Relaxed structures from a DFT study of gaseous Mo(NtBu)Br2; name: dibromo(tert-butylimido)molybdenum

They can include metastable forms and fragments. An ion may have rearranged or come apart. Learned potentials proposed many of the starting structures.

The neutral form of Mo(NtBu)Br2 (2 Br, 4 C, 9 H, 1 Mo and 1 N atoms, triplet), relaxed in ωB97X-D3(BJ):
17
pbc="F F F"
Mo 0.369 -2.679 0.564
C 1.25 1.076 0.285
C -0.055 0.355 -0.074
C -1.223 0.865 0.778
C -0.359 0.477 -1.572
N 0.136 -1.053 0.224
H 1.152 2.151 0.072
H 1.48 0.95 1.354
H 2.089 0.676 -0.305
H -2.145 0.315 0.538
H -1.391 1.935 0.583
H -1.007 0.73 1.849
H 0.469 0.069 -2.169
H -1.277 -0.074 -1.826
H -0.501 1.536 -1.841
Br 1.545 -3.925 -1.161
Br -0.531 -3.405 2.702

The cation of Mo(NtBu)Br2 (2 Br, 4 C, 9 H, 1 Mo and 1 N atoms, charge +1, doublet), relaxed in ωB97X-D3(BJ):
17
pbc="F F F"
Mo 0.685 -2.611 0.672
C 1.271 1.258 0.263
C 0.07 0.355 -0.036
C -1.143 0.696 0.836
C -0.274 0.321 -1.528
N 0.472 -1.009 0.329
H 1.004 2.292 -0.001
H 1.534 1.232 1.331
H 2.147 0.967 -0.336
H -1.979 0.007 0.641
H -1.474 1.717 0.594
H -0.887 0.661 1.905
H 0.596 0.024 -2.131
H -1.106 -0.371 -1.728
H -0.583 1.33 -1.84
Br 0.481 -3.749 -1.354
Br -0.815 -3.12 2.384

The anion of Mo(NtBu)Br2 (2 Br, 4 C, 9 H, 1 Mo and 1 N atoms, charge -1, quartet), relaxed in ωB97X-D3(BJ):
17
pbc="F F F"
Mo 1.03 -2.347 0.807
C 0.835 1.681 0.155
C -0.017 0.403 0.124
C -1.379 0.658 0.786
C -0.218 -0.057 -1.329
N 0.676 -0.631 0.877
H 0.34 2.507 -0.388
H 1.006 1.995 1.197
H 1.816 1.491 -0.308
H -1.974 -0.268 0.785
H -1.943 1.447 0.256
H -1.237 0.967 1.834
H 0.755 -0.292 -1.791
H -0.832 -0.972 -1.356
H -0.721 0.719 -1.933
Br 2.703 -3.27 -0.871
Br -0.84 -4.031 1.155
